Relaxed structures from a DFT study of these cases:
- HfCl4 adsorbed on a full inhibitor layer of butanoic acid (bound by nPrCOOH + OH* → C4H7O2* + H2O; 3.4 per nm²) on amorphous SiO2 with 4.1 OH per nm²
- the reaction [C4H7O2]* + HfCl4 → Cl* + [C4H7O2]HfCl3 at a full inhibitor layer of butanoic acid (bound by nPrCOOH + OH* → C4H7O2* + H2O; 3.4 per nm²) on amorphous SiO2 with 4.1 OH per nm²
- the reaction O-H* + HfCl4 → O-HfCl3* + HCl at a full inhibitor layer of butanoic acid (bound by nPrCOOH + OH* → C4H7O2* + H2O; 3.4 per nm²) on amorphous SiO2 with 4.1 OH per nm²
- HfCl4 adsorbed on a full inhibitor layer of butanoic acid (bound by nPrCOOH + OH* → C4H7O2* + H2O; 3.4 per nm²), less one molecule per cell, on amorphous SiO2 with 4.1 OH per nm²
- the reaction O-H* + HfCl4 → O-HfCl3* + HCl at a full inhibitor layer of butanoic acid (bound by nPrCOOH + OH* → C4H7O2* + H2O; 3.4 per nm²), less one molecule per cell, on amorphous SiO2 with 4.1 OH per nm²
- the reaction [C4H7O2]* + HfCl4 → Cl* + [C4H7O2]HfCl3 at a full inhibitor layer of butanoic acid (bound by nPrCOOH + OH* → C4H7O2* + H2O; 3.4 per nm²), less one molecule per cell, on amorphous SiO2 with 4.1 OH per nm²

They can include metastable forms and reference structures, such as a clean host or a free molecule. Learned potentials proposed many of the starting structures, and made any amorphous part.

A slab (C16Cl4H36HfO64Si29), relaxed in r2SCAN+rVV10 with the first 34 atoms held:
150
Lattice="12.0481 0 0 -0.1842 12.0409 0 0 0 27.5" pbc="T T F"
H 6.495 8.504 6
H 1.397 2.37 6.221
H 5.891 4.253 6.189
H 11.44 11.547 6.235
O 0.269 11.591 6.618
O 0.771 2.226 6.933
O 8.161 3.645 7.092
H 10.633 4.226 7.212
Si 6.606 3.958 7.436
Si 6.571 8.685 7.449
Si 0.771 0.764 7.654
O 7.192 10.182 7.743
H 2.94 4.14 7.884
Si 9.444 3.98 8.027
O 5.941 2.668 8.148
O 7.549 7.546 8.092
O 5.076 8.57 8.086
O 2.237 0.405 8.21
O 6.488 5.182 8.481
O 9.145 0.083 8.704
O 11.695 0.874 8.784
O 9.067 5.368 8.81
O 3.884 10.753 8.875
O 9.703 2.679 8.951
Si 7.654 6.183 8.968
Si 7.948 10.878 9
Si 3.326 0.06 9.347
Si 10.2 1.178 9.301
Si 4.285 9.267 9.312
O 8.806 9.659 9.647
O 2.968 8.441 9.835
O 6.863 11.426 10.101
O 5.329 9.28 10.562
O 2.308 11.819 10.685
Si 3.004 4.301 9.333
O 2.991 5.895 9.475
O 4.467 1.166 9.657
Si 5.354 2.518 9.658
O 4.375 3.751 9.984
O 1.797 3.607 10.166
O 7.309 6.463 10.514
Si 2.848 7.029 10.586
O 6.532 2.631 10.771
O 10.325 1.099 10.906
Si 9.205 9.487 11.214
O 1.406 6.81 11.31
O 10.685 10.025 11.484
O 11.726 3.274 11.553
O 4.135 7.033 11.585
Si 1.294 3.317 11.68
O 9.025 7.97 11.73
Si 7.103 11.482 11.714
O 9.027 3.181 11.757
Si 10.439 2.372 11.913
Si 7.689 7.078 11.946
Si 4.985 8.394 11.924
Si 7.585 2.457 11.986
Si 2.001 0.298 12.133
O 7.906 0.876 12.083
O 8.18 10.362 12.089
O 1.974 1.936 12.226
O 0.297 11.863 12.29
O 6.421 7.93 12.524
O 1.664 4.586 12.663
O 5.874 11.25 12.746
Si 1.15 6.131 12.763
Si 11.411 10.663 12.783
O 4.001 9.234 12.889
O 8.067 5.898 12.981
O 2.756 11.596 13.226
O 0.257 9.418 13.313
O 10.704 1.853 13.412
O 11.668 6.143 13.361
O 7.051 2.865 13.458
O 1.88 7.188 13.772
O 10.296 11.289 13.81
Si 3.361 10.28 13.956
Si 1.124 8.535 14.348
Si 10.2 0.728 14.442
Si 5.904 11.364 14.388
Si 8.545 5.695 14.494
O 9.204 4.246 14.714
O 6.126 0.86 14.81
Si 7.292 1.976 14.816
O 8.687 1.111 14.855
Si 11.249 6.603 14.87
O 9.657 6.811 14.935
O 2.298 9.481 14.894
O 7.206 10.491 14.916
O 4.542 10.727 14.95
O 0.687 11.894 15.201
O 7.144 6.027 15.355
O 0.002 7.925 15.369
H 9.37 3.956 15.629
H 9.518 9.988 15.662
O 11.031 0.864 15.864
H 3.034 1.185 15.862
O 11.85 5.395 15.866
C 0.249 0.429 16.062
O 7.091 2.949 16.081
H 5.894 8.244 16.175
C 7.563 10.565 16.238
C 8.861 9.878 16.529
H 8.652 8.801 16.591
C 7.097 5.939 16.666
H 5 5.954 16.732
C 3.207 1.182 16.94
H 7.608 2.765 16.879
O 6.871 11.135 17.041
H 4.227 0.833 17.106
H 3.594 8.099 17.117
H 1.364 4.026 17.16
C 11.742 5.323 17.179
C 5.752 7.933 17.215
H 11.566 9.969 17.2
H 3.148 2.215 17.297
O 8.105 5.564 17.27
C 5.833 6.391 17.29
H 2.126 11.304 17.341
C 0.752 0.73 17.439
H 0.603 1.8 17.616
C 2.196 0.302 17.664
C 4.423 8.457 17.732
H 4.415 9.547 17.696
Cl 9.713 3.063 17.791
O 10.802 5.878 17.759
H 2.093 6.36 17.796
H 6.571 8.352 17.804
C 9.517 10.363 17.815
H 9.606 11.453 17.78
C 0.798 4.622 17.875
H 10.795 8.629 18.043
C 10.881 9.717 18.014
H 0.062 0.239 18.132
H 5.805 6.05 18.325
H 0.369 3.981 18.647
H 3.485 4.413 18.596
C 1.71 5.668 18.552
H 2.395 0.321 18.739
H 8.864 10.137 18.66
H 4.25 8.146 18.764
H 11.336 10.036 18.954
Hf 9.192 5.116 19.124
C 2.857 4.987 19.282
H 1.106 6.252 19.25
Cl 8.752 7.378 19.671
H 3.49 5.723 19.779
Cl 7.246 4.162 20.028
H 2.48 4.303 20.045
Cl 10.766 4.641 20.803

A slab (C16H36O64Si29), relaxed in r2SCAN+rVV10 with the first 34 atoms held:
145
Lattice="12.0481 0 0 -0.1842 12.0409 0 0 0 30" pbc="T T F"
H 6.495 8.504 6
H 1.397 2.37 6.221
H 5.891 4.253 6.189
H 11.44 11.547 6.235
O 0.269 11.591 6.618
O 0.771 2.226 6.933
O 8.161 3.645 7.092
H 10.633 4.226 7.212
Si 6.606 3.958 7.436
Si 6.571 8.685 7.449
Si 0.771 0.764 7.654
O 7.192 10.182 7.744
H 2.94 4.14 7.884
Si 9.444 3.98 8.027
O 5.941 2.668 8.148
O 7.549 7.546 8.092
O 5.076 8.57 8.086
O 2.237 0.405 8.21
O 6.488 5.182 8.481
O 9.145 0.083 8.704
O 11.695 0.874 8.784
O 9.067 5.368 8.81
O 3.884 10.753 8.875
O 9.703 2.679 8.951
Si 7.654 6.183 8.968
Si 7.948 10.878 9.001
Si 3.326 0.06 9.346
Si 10.2 1.178 9.301
Si 4.285 9.267 9.312
O 8.806 9.659 9.647
O 2.968 8.441 9.835
O 6.863 11.426 10.101
O 5.329 9.28 10.562
O 2.308 11.819 10.685
Si 3.005 4.3 9.331
O 3.003 5.895 9.465
O 4.47 1.165 9.66
Si 5.355 2.519 9.659
O 4.374 3.748 9.986
O 1.797 3.605 10.16
O 7.314 6.452 10.521
Si 2.851 7.024 10.578
O 6.532 2.641 10.777
O 10.319 1.095 10.907
Si 9.204 9.477 11.213
O 1.407 6.802 11.288
O 11.726 3.265 11.548
O 10.687 10.01 11.477
O 4.136 7.029 11.581
Si 1.294 3.316 11.676
O 9.015 7.965 11.732
Si 7.106 11.478 11.712
O 9.033 3.18 11.772
Si 10.442 2.366 11.915
Si 4.979 8.393 11.92
Si 7.588 2.46 11.987
Si 7.679 7.074 11.96
Si 1.993 0.296 12.129
O 7.896 0.877 12.079
O 8.19 10.368 12.09
O 1.97 1.933 12.223
O 0.291 11.854 12.28
O 6.415 7.947 12.519
O 1.662 4.584 12.654
Si 1.141 6.13 12.744
O 5.878 11.239 12.746
Si 11.42 10.642 12.772
O 3.989 9.235 12.879
O 8.021 5.922 13.033
O 2.742 11.593 13.228
O 11.658 6.171 13.309
O 0.273 9.407 13.302
O 10.708 1.844 13.416
O 7.063 2.852 13.472
O 1.894 7.177 13.748
O 10.317 11.265 13.817
Si 3.341 10.269 13.949
Si 1.123 8.505 14.339
Si 10.208 0.706 14.43
Si 5.883 11.35 14.383
Si 8.451 5.812 14.582
O 6.106 0.846 14.813
O 8.679 1.049 14.808
Si 7.301 1.93 14.796
Si 11.244 6.572 14.847
O 8.98 4.331 14.94
O 9.664 6.857 14.891
O 2.288 9.466 14.893
O 7.167 10.474 14.95
O 4.52 10.721 14.945
O 0.672 11.936 15.191
O 7.11 6.284 15.429
O 0.016 7.891 15.359
O 11.813 5.304 15.748
H 8.725 4.062 15.837
H 9.518 10.019 15.757
O 10.992 0.837 15.891
H 3.031 0.963 16.028
C 0.204 0.378 16.084
O 7.165 2.833 16.136
H 5.721 8.418 16.159
C 7.548 10.594 16.253
H 8.565 8.762 16.464
H 4.827 6.148 16.617
C 8.797 9.83 16.559
C 6.932 6.033 16.752
H 6.909 2.35 16.927
H 1.207 3.816 17.033
O 6.918 11.257 17.04
C 3.158 0.877 17.108
C 11.752 5.337 17.105
H 3.409 8.294 17.091
C 5.622 6.562 17.247
C 5.564 8.094 17.191
H 4.154 0.467 17.286
H 1.967 11.024 17.312
O 7.764 5.464 17.413
H 11.424 9.679 17.415
C 0.668 0.518 17.503
H 3.125 1.882 17.537
H 2.237 6.041 17.64
O 10.973 6.041 17.692
C 4.242 8.636 17.709
H 4.243 9.726 17.684
C 1.897 12.034 17.725
H 0.577 1.574 17.779
C 0.747 4.483 17.763
H 6.387 8.503 17.787
C 9.369 10.154 17.93
H 9.502 11.238 18.003
H 10.55 8.346 18.147
H 11.8 12.033 18.125
C 10.682 9.428 18.179
H 5.484 6.207 18.268
H 3.479 4.015 18.381
C 1.802 5.394 18.409
H 0.259 3.89 18.541
H 4.057 8.314 18.737
H 8.637 9.891 18.698
H 2.062 11.948 18.802
C 2.899 4.598 19.1
H 1.297 6.05 19.121
H 11.1 9.69 19.153
H 3.59 5.256 19.627
H 2.478 3.903 19.831

A slab (C16H36O64Si29), relaxed in r2SCAN+rVV10 with the first 34 atoms held:
145
Lattice="12.0481 0 0 -0.1842 12.0409 0 0 0 30" pbc="T T F"
H 6.495 8.504 6
H 1.397 2.37 6.221
H 5.891 4.253 6.189
H 11.44 11.547 6.236
O 0.269 11.591 6.618
O 0.771 2.226 6.933
O 8.161 3.645 7.092
H 10.633 4.226 7.212
Si 6.606 3.958 7.436
Si 6.571 8.685 7.449
Si 0.771 0.764 7.654
O 7.192 10.182 7.744
H 2.94 4.14 7.884
Si 9.444 3.98 8.027
O 5.941 2.668 8.148
O 7.549 7.546 8.092
O 5.076 8.57 8.086
O 2.237 0.405 8.21
O 6.488 5.182 8.481
O 9.145 0.083 8.704
O 11.695 0.874 8.784
O 9.067 5.368 8.81
O 3.884 10.753 8.875
O 9.703 2.679 8.951
Si 7.654 6.183 8.968
Si 7.948 10.878 9.001
Si 3.326 0.06 9.346
Si 10.2 1.178 9.301
Si 4.285 9.267 9.312
O 8.806 9.659 9.647
O 2.968 8.441 9.835
O 6.863 11.426 10.101
O 5.329 9.28 10.562
O 2.308 11.819 10.685
Si 3.014 4.294 9.331
O 3.016 5.89 9.466
O 4.47 1.163 9.656
Si 5.361 2.512 9.66
O 4.381 3.743 9.989
O 1.804 3.597 10.159
O 7.302 6.462 10.512
Si 2.86 7.023 10.573
O 6.54 2.616 10.773
O 10.341 1.104 10.904
Si 9.18 9.483 11.223
O 1.414 6.794 11.283
O 10.654 10.024 11.519
O 11.733 3.283 11.561
O 4.134 7.035 11.587
Si 1.303 3.308 11.674
O 9.016 7.964 11.732
Si 7.092 11.495 11.715
O 9.033 3.179 11.761
Si 10.446 2.374 11.913
Si 7.686 7.064 11.949
Si 4.99 8.392 11.926
Si 7.595 2.446 11.99
Si 1.986 0.281 12.132
O 7.944 0.87 12.069
O 8.135 10.343 12.094
O 1.96 1.919 12.225
O 0.289 11.83 12.298
O 6.421 7.92 12.526
O 1.707 4.574 12.649
Si 1.181 6.115 12.737
O 5.84 11.341 12.737
Si 11.396 10.646 12.815
O 4.029 9.235 12.911
O 8.066 5.881 12.97
O 2.739 11.575 13.219
O 11.706 6.109 13.331
O 10.719 1.84 13.408
O 0.221 9.394 13.363
O 7.041 2.836 13.458
O 1.905 7.184 13.739
O 10.304 11.279 13.865
Si 3.354 10.275 13.963
Si 1.126 8.497 14.357
Si 5.868 11.424 14.382
Si 10.204 0.735 14.453
Si 8.54 5.633 14.482
O 9.114 4.141 14.653
O 8.69 1.107 14.847
Si 7.312 1.994 14.846
O 7.143 10.489 14.844
O 6.123 0.895 14.879
Si 11.296 6.495 14.86
O 9.703 6.688 14.942
O 2.291 9.464 14.896
O 4.513 10.78 14.956
O 0.911 0.018 15.192
O 7.176 6.004 15.348
H 4.669 6.456 15.346
H 2.623 2.074 15.396
H 9.69 3.947 15.431
O 0.037 7.826 15.381
H 9.317 9.417 15.443
O 11.772 5.255 15.825
O 11.029 0.934 15.878
H 8.058 8.337 15.934
C 0.285 0.622 16.031
H 4.585 4.89 16.127
C 7.546 10.333 16.136
O 7.079 2.865 16.179
C 8.577 9.252 16.232
C 4.564 5.967 16.317
H 2.401 6.062 16.329
C 2.903 2.253 16.437
H 3.991 2.3 16.48
H 7.787 3.39 16.562
H 2.509 3.233 16.728
C 7.08 5.887 16.687
O 10.48 3.806 16.909
H 2.779 0.191 17.038
C 11.274 4.715 16.963
C 3.242 6.36 16.958
O 7.077 10.967 17.044
H 3.18 7.441 17.11
H 11.05 10.167 17.118
C 5.75 6.338 17.208
C 0.845 1.076 17.346
C 2.368 1.155 17.347
H 5.806 7.431 17.311
O 7.999 5.469 17.356
H 0.378 2.029 17.608
H 9.707 8.125 17.645
C 9.228 9.108 17.597
H 9.789 11.19 17.825
H 3.122 5.88 17.933
C 10.252 10.202 17.866
H 0.482 0.353 18.088
H 11.776 6.391 18.124
H 0.846 5.07 18.242
C 11.821 5.3 18.222
H 5.643 5.933 18.215
H 2.703 1.325 18.373
H 8.454 9.121 18.368
H 10.71 10.086 18.851
H 10.041 4.998 19.367
C 11.113 4.816 19.476
H 11.231 3.732 19.56
C 11.649 5.508 20.721
H 11.513 6.589 20.654
H 0.668 5.315 20.856
H 11.132 5.163 21.616

A slab (C16H36O64Si29), relaxed in r2SCAN+rVV10 with the first 34 atoms held:
145
Lattice="12.0481 0 0 -0.1842 12.0409 0 0 0 30" pbc="T T F"
H 6.495 8.504 6
H 1.397 2.37 6.221
H 5.891 4.253 6.189
H 11.44 11.547 6.235
O 0.269 11.591 6.618
O 0.771 2.226 6.933
O 8.161 3.645 7.092
H 10.633 4.226 7.212
Si 6.606 3.958 7.436
Si 6.571 8.685 7.449
Si 0.771 0.764 7.654
O 7.192 10.182 7.744
H 2.94 4.14 7.884
Si 9.444 3.98 8.027
O 5.941 2.668 8.148
O 7.549 7.546 8.092
O 5.076 8.57 8.086
O 2.237 0.405 8.21
O 6.488 5.182 8.481
O 9.145 0.083 8.704
O 11.695 0.874 8.784
O 9.067 5.368 8.81
O 3.884 10.753 8.875
O 9.703 2.679 8.951
Si 7.654 6.183 8.968
Si 7.948 10.878 9.001
Si 3.326 0.06 9.346
Si 10.2 1.178 9.301
Si 4.285 9.267 9.312
O 8.806 9.659 9.647
O 2.968 8.441 9.835
O 6.863 11.426 10.101
O 5.329 9.28 10.562
O 2.308 11.819 10.685
Si 3.006 4.3 9.331
O 3.001 5.895 9.467
O 4.47 1.165 9.66
Si 5.355 2.519 9.658
O 4.375 3.748 9.987
O 1.798 3.604 10.162
O 7.313 6.454 10.519
Si 2.849 7.025 10.579
O 6.534 2.637 10.774
O 10.321 1.096 10.906
Si 9.201 9.48 11.215
O 1.406 6.803 11.291
O 10.683 10.015 11.481
O 11.727 3.265 11.552
O 4.134 7.03 11.582
Si 1.295 3.316 11.677
O 9.017 7.967 11.732
Si 7.104 11.48 11.713
O 9.035 3.178 11.771
Si 10.444 2.365 11.917
Si 4.983 8.391 11.92
Si 7.59 2.458 11.984
Si 7.684 7.072 11.956
Si 1.993 0.296 12.129
O 7.903 0.876 12.078
O 8.181 10.364 12.091
O 1.971 1.933 12.226
O 0.29 11.857 12.284
O 6.417 7.938 12.521
O 1.663 4.584 12.655
Si 1.14 6.129 12.746
O 5.874 11.255 12.748
Si 11.419 10.644 12.776
O 4 9.237 12.883
O 8.04 5.912 13.015
O 2.742 11.594 13.228
O 11.657 6.166 13.316
O 0.275 9.409 13.298
O 10.713 1.839 13.416
O 7.059 2.853 13.465
O 1.892 7.176 13.751
O 10.309 11.262 13.819
Si 3.346 10.272 13.948
Si 1.126 8.509 14.338
Si 10.208 0.704 14.432
Si 5.884 11.357 14.386
Si 8.488 5.764 14.553
O 6.12 0.852 14.827
O 8.685 1.064 14.819
Si 7.307 1.945 14.798
O 9.063 4.278 14.834
Si 11.257 6.566 14.859
O 9.671 6.826 14.917
O 2.292 9.468 14.888
O 7.168 10.469 14.936
O 4.519 10.733 14.949
O 0.654 11.882 15.185
O 7.133 6.148 15.419
O 0.013 7.899 15.355
H 9.475 9.92 15.748
H 9.011 4.049 15.773
O 11.836 5.313 15.767
O 11.004 0.838 15.888
H 2.965 1.066 15.862
H 5.242 7.823 15.901
C 0.209 0.36 16.075
O 7.17 2.871 16.124
C 7.522 10.56 16.249
H 8.509 8.725 16.549
C 8.764 9.793 16.571
H 5.007 5.526 16.846
C 7.06 5.93 16.756
C 3.14 1.052 16.939
H 6.896 2.398 16.915
H 1.975 4.791 16.973
C 5.22 7.666 16.983
O 6.872 11.206 17.035
H 4.169 0.724 17.096
C -0.021 5.448 17.112
H 3.095 7.237 17.052
H 3.047 2.075 17.313
C 5.7 6.246 17.3
H 3.496 8.934 17.314
H 2.11 11.141 17.271
H 0.839 3.549 17.387
O 8.004 5.518 17.385
H 5.914 8.39 17.423
H 11.409 9.645 17.42
C 0.702 0.515 17.482
C 3.818 7.913 17.521
C 2.164 0.118 17.648
C 1.103 4.589 17.606
H 0.513 1.545 17.801
O 11.36 6.187 17.782
C 9.363 10.187 17.914
H 9.524 11.27 17.919
H -0.137 11.939 18.106
H 10.507 8.365 18.205
C 10.661 9.444 18.192
H 5.72 6.067 18.375
H 3.775 7.753 18.601
H 2.39 0.089 18.718
H 8.634 9.989 18.703
H 3.466 4.092 18.969
C 1.416 4.8 19.078
H 1.662 5.854 19.234
H 11.083 9.735 19.157
H 2.31 2.858 19.464
C 2.56 3.917 19.555
H 0.516 4.612 19.667
H 2.799 4.112 20.602

A slab (C16H36O64Si29), relaxed in r2SCAN+rVV10 with the first 34 atoms held:
145
Lattice="12.0481 0 0 -0.1842 12.0409 0 0 0 30" pbc="T T F"
H 6.495 8.504 6
H 1.397 2.37 6.221
H 5.891 4.253 6.189
H 11.44 11.547 6.235
O 0.269 11.591 6.618
O 0.771 2.226 6.933
O 8.161 3.645 7.092
H 10.633 4.226 7.212
Si 6.606 3.958 7.436
Si 6.571 8.685 7.449
Si 0.771 0.764 7.654
O 7.192 10.182 7.744
H 2.94 4.14 7.884
Si 9.444 3.98 8.027
O 5.941 2.668 8.148
O 7.549 7.546 8.092
O 5.076 8.57 8.086
O 2.237 0.405 8.21
O 6.488 5.182 8.481
O 9.145 0.083 8.704
O 11.695 0.874 8.784
O 9.067 5.368 8.81
O 3.884 10.753 8.875
O 9.703 2.679 8.951
Si 7.654 6.183 8.968
Si 7.948 10.878 9.001
Si 3.326 0.06 9.346
Si 10.2 1.178 9.301
Si 4.285 9.267 9.312
O 8.806 9.659 9.647
O 2.968 8.441 9.835
O 6.863 11.426 10.101
O 5.329 9.28 10.562
O 2.308 11.819 10.685
Si 3.014 4.296 9.328
O 3.019 5.892 9.459
O 4.472 1.162 9.659
Si 5.361 2.514 9.661
O 4.38 3.744 9.989
O 1.801 3.591 10.144
O 7.293 6.463 10.51
Si 2.85 7.019 10.572
O 6.543 2.625 10.775
O 10.343 1.11 10.908
Si 9.187 9.481 11.219
O 1.407 6.767 11.277
O 10.665 10.015 11.51
O 11.739 3.287 11.566
O 4.13 7.034 11.582
Si 1.312 3.313 11.666
O 9.006 7.962 11.73
Si 7.103 11.496 11.714
O 9.04 3.187 11.771
Si 10.454 2.381 11.919
Si 7.664 7.08 11.943
Si 4.975 8.395 11.919
Si 7.598 2.458 11.992
Si 1.991 0.287 12.131
O 7.936 0.879 12.073
O 8.157 10.355 12.092
O 1.962 1.921 12.214
O 0.297 11.825 12.304
O 6.409 7.942 12.525
O 1.735 4.57 12.631
Si 1.208 6.106 12.754
Si 11.39 10.647 12.809
O 5.868 11.313 12.75
O 4.006 9.251 12.883
O 8.008 5.899 12.986
O 2.75 11.601 13.229
O 10.72 1.867 13.429
O 11.738 6.078 13.371
O 0.188 9.397 13.395
O 7.057 2.859 13.464
O 1.933 7.236 13.681
O 10.29 11.3 13.839
Si 3.36 10.286 13.951
Si 1.144 8.503 14.343
Si 5.89 11.404 14.393
Si 10.191 0.745 14.451
Si 8.505 5.778 14.501
Si 7.291 2.006 14.849
O 9.063 4.281 14.785
O 9.7 6.833 14.846
O 6.129 0.881 14.872
O 8.686 1.139 14.85
Si 11.283 6.533 14.867
O 2.293 9.487 14.883
O 7.189 10.51 14.898
O 4.534 10.747 14.945
O 0.671 11.949 15.226
O 7.19 6.243 15.397
O 0.101 7.802 15.398
H 9.745 4.247 15.469
H 4.762 7.091 15.58
O 1.585 5.061 15.664
O 10.979 0.825 15.918
H 9.497 10.01 15.898
O 11.429 5.307 15.989
H 8.535 8.587 16.039
C 0.13 0.229 16.134
O 7.047 2.858 16.185
C 7.44 10.369 16.228
H 7.621 3.587 16.439
C 0.62 4.852 16.35
H 4.379 5.655 16.505
C 8.682 9.574 16.488
H 2.982 0.43 16.594
C 4.647 6.711 16.598
C 7.117 6.093 16.736
H 2.585 7.326 16.82
O 6.712 10.828 17.071
H 1.504 10.363 17.201
O 7.923 5.416 17.341
C 5.976 6.843 17.347
C 3.544 7.473 17.318
H 3.754 8.545 17.337
H 6.266 7.902 17.372
H 2.414 2.999 17.456
C 2.964 0.009 17.6
H 11.982 3.268 17.557
H 11.129 8.958 17.642
C 0.227 12.035 17.589
C 0.601 4.133 17.661
H 3.669 11.426 17.701
C 1.507 11.247 17.842
H 10.071 7.566 17.852
C 9.038 9.469 17.961
H 11.395 11.526 17.996
H 0.43 0.97 18.087
C 1.988 3.735 18.142
H 2.64 4.61 18.082
C 10.259 8.589 18.19
H 3.05 0.828 18.317
H 0.098 4.79 18.379
H 5.887 6.51 18.382
H 3.439 7.133 18.353
H 9.203 10.474 18.361
H 8.18 9.074 18.512
H 1.488 10.887 18.875
H 10.52 8.545 19.249
C 1.969 3.2 19.566
H 1.329 2.32 19.661
H 2.971 2.914 19.889
H 1.594 3.953 20.262

A slab (C16H36O64Si29), relaxed in r2SCAN+rVV10 with the first 34 atoms held:
145
Lattice="12.0481 0 0 -0.1842 12.0409 0 0 0 30" pbc="T T F"
H 6.495 8.504 6
H 1.397 2.37 6.221
H 5.891 4.253 6.189
H 11.44 11.547 6.235
O 0.269 11.591 6.618
O 0.771 2.226 6.933
O 8.161 3.645 7.092
H 10.633 4.226 7.212
Si 6.606 3.958 7.436
Si 6.571 8.685 7.449
Si 0.771 0.764 7.654
O 7.192 10.182 7.744
H 2.94 4.14 7.884
Si 9.444 3.98 8.027
O 5.941 2.668 8.148
O 7.549 7.546 8.092
O 5.076 8.57 8.086
O 2.237 0.405 8.21
O 6.488 5.182 8.481
O 9.145 0.083 8.704
O 11.695 0.874 8.784
O 9.067 5.368 8.81
O 3.884 10.753 8.875
O 9.703 2.679 8.951
Si 7.654 6.183 8.968
Si 7.948 10.878 9.001
Si 3.326 0.06 9.346
Si 10.2 1.178 9.301
Si 4.285 9.267 9.312
O 8.806 9.659 9.647
O 2.968 8.441 9.835
O 6.863 11.426 10.101
O 5.329 9.28 10.562
O 2.308 11.819 10.685
Si 3.006 4.294 9.326
O 3.012 5.891 9.45
O 4.474 1.162 9.658
Si 5.36 2.517 9.666
O 4.372 3.743 9.987
O 1.787 3.594 10.136
O 7.313 6.433 10.53
Si 2.849 7.017 10.564
O 6.527 2.634 10.798
O 10.332 1.099 10.909
Si 9.201 9.474 11.212
O 1.405 6.78 11.267
O 10.688 9.992 11.486
O 11.727 3.274 11.566
O 4.134 7.024 11.569
Si 1.3 3.314 11.659
O 9.001 7.961 11.721
Si 7.112 11.482 11.714
O 9.032 3.184 11.773
Si 10.442 2.37 11.919
Si 4.959 8.394 11.909
Si 7.59 2.455 12.011
Si 7.653 7.09 11.956
Si 2 0.297 12.132
O 7.916 0.874 12.074
O 8.197 10.37 12.09
O 1.959 1.927 12.203
O 0.314 11.808 12.299
O 6.398 7.974 12.512
O 1.706 4.579 12.616
Si 1.197 6.119 12.743
Si 11.41 10.623 12.785
O 5.891 11.249 12.756
O 3.969 9.237 12.862
O 7.96 6.007 13.118
O 2.775 11.614 13.219
O 11.713 6.141 13.329
O 10.686 1.859 13.433
O 0.202 9.375 13.381
O 7.107 2.832 13.508
O 1.947 7.235 13.671
O 10.34 11.271 13.841
Si 3.36 10.289 13.932
Si 1.162 8.498 14.34
Si 10.2 0.708 14.449
Si 5.915 11.329 14.398
Si 8.322 6.232 14.671
O 8.684 1.049 14.848
Si 11.249 6.608 14.816
O 9.714 7.072 14.795
O 6.132 0.807 14.875
Si 7.292 1.926 14.864
O 2.279 9.519 14.88
O 7.225 10.466 14.926
O 4.546 10.689 14.935
O 1.005 0.464 15.105
O 5.703 5.571 15.22
O 0.138 7.798 15.407
O 8.57 4.83 15.451
O 1.39 4.964 15.461
O 7.228 7.185 15.465
C 5.984 6.651 15.676
H 9.458 4.733 15.828
H 3.223 6.801 15.842
H 9.226 9.274 15.753
O 10.986 0.782 15.915
O 11.27 5.319 15.891
C 0.249 0.454 16.043
H 7.432 3.688 16.13
C 0.413 4.67 16.097
H 5.05 8.507 16.052
O 7.128 2.771 16.21
C 7.436 10.317 16.266
C 5.119 7.521 16.526
C 8.809 9.814 16.603
H 9.426 10.714 16.738
C 3.743 6.933 16.792
H 2.322 11.249 16.908
H 1.108 2.9 16.967
O 6.591 10.602 17.075
C 0.375 3.673 17.206
H 3.852 5.926 17.204
H 11.431 3.223 17.29
C 0.618 0.06 17.441
H 2.869 8.836 17.361
H 2.617 0.855 17.461
H 5.667 7.712 17.457
H 10.796 8.126 17.548
H -0.087 11.153 17.634
C 2.934 7.812 17.737
H 8.25 8.068 17.704
C 1.93 11.942 17.654
H 1.914 7.435 17.853
C 8.823 8.982 17.882
H 0.169 0.775 18.138
C 10.232 8.629 18.336
H 1.738 4.847 18.382
C 0.77 4.359 18.524
H 10.792 9.525 18.616
H 3.392 7.854 18.728
H 8.297 9.532 18.665
H 0.046 5.146 18.754
C 2.255 11.443 19.054
H 10.21 7.974 19.209
H 1.781 10.476 19.244
H 3.33 11.318 19.182
H 1.588 2.584 19.453
C 0.852 3.361 19.669
H 2.086 0.098 19.82
H 11.937 2.877 19.844
H 1.151 3.855 20.595
